Relaxed point defects in YNi3Al4O12 (Im-3)

Each is one defect in a periodic cell, named by the atoms that it adds and removes. Nearby atoms may have rearranged, and its site needn't be the most stable one. Unless it was free, the lattice is the bulk crystal's, which may come from another functional.

One O vacancy (Al16Ni12O47Y4, net moment 12 μB), relaxed in r2SCAN:
79
Lattice="7.0956 7.0956 0 0 -7.0956 7.0956 7.0956 0 -7.0956" pbc="T T T"
O 10.743 2.364 -5.709
O 10.657 4.843 -5.736
Al 9.099 1.813 -5.388
Al 12.446 5.36 -5.331
O 7.096 -1.036 -5.074
O 8.456 3.47 -4.826
O 12.854 3.592 -4.779
Ni 3.593 -0.017 -3.565
Ni 10.598 -0.017 -3.565
O 9.284 1.333 -3.597
O 9.406 5.71 -3.563
Ni 7.096 -3.539 -3.493
Ni 7.096 0.003 -3.478
O 11.85 1.386 -3.55
Ni 7.096 3.508 -3.549
Y 10.688 3.587 -3.524
O 11.928 5.693 -3.547
O 12.796 3.506 -2.255
O 8.485 3.553 -2.307
O 7.096 -1.36 -2.133
O 7.096 1.289 -2.094
Al 12.398 1.747 -1.772
Al 5.345 1.789 -1.765
Al 8.846 1.789 -1.765
Al 8.879 5.311 -1.797
Al 5.342 -1.802 -1.75
Al 8.849 -1.802 -1.75
O 10.626 2.282 -1.362
O 10.65 4.805 -1.4
O 2.18 -0.015 -1.261
O 4.943 -0.012 -1.274
O 9.248 -0.012 -1.274
O 12.011 -0.015 -1.261
O 5.831 -2.218 0.026
O 8.36 -2.218 0.026
Ni 3.582 -0.011 -0.015
Y 7.096 0.007 0.001
Ni 10.609 -0.011 -0.015
O 5.847 2.185 0.02
O 8.344 2.185 0.02
Ni 3.601 3.588 -0.013
Ni 7.096 3.554 0.004
Ni 10.59 3.588 -0.013
O 5.825 4.923 -0.015
O 8.366 4.923 -0.015
O 5.868 -5.008 0.063
O 8.323 -5.008 0.063
Ni 7.096 -3.591 0.055
O 4.962 0.006 1.237
O 9.229 0.006 1.237
O 2.225 0.035 1.272
O 11.966 0.035 1.272
O 3.449 -4.731 1.386
O 3.534 -2.253 1.359
Al 5.092 -5.283 1.707
Al 5.326 -1.786 1.774
Al 8.865 -1.786 1.774
Al 1.745 -1.736 1.765
Al 5.36 1.788 1.795
Al 8.831 1.788 1.795
O 7.096 -1.283 2.185
O 7.096 1.255 2.198
O 5.735 -3.626 2.269
O 1.337 -3.504 2.317
O 4.907 -5.763 3.498
O 2.341 -5.709 3.546
O 2.263 -1.402 3.549
O 4.785 -1.386 3.532
Y 3.503 -3.509 3.571
Ni 7.096 -0.015 3.554
O 1.395 -3.589 4.84
O 5.706 -3.542 4.788
O 7.096 -1.251 4.942
O 7.096 1.248 4.926
Al 1.793 -5.348 5.324
Al 5.313 -1.785 5.298
O 3.565 -4.814 5.733
O 3.541 -2.29 5.696
Y 7.096 -0.063 6.969
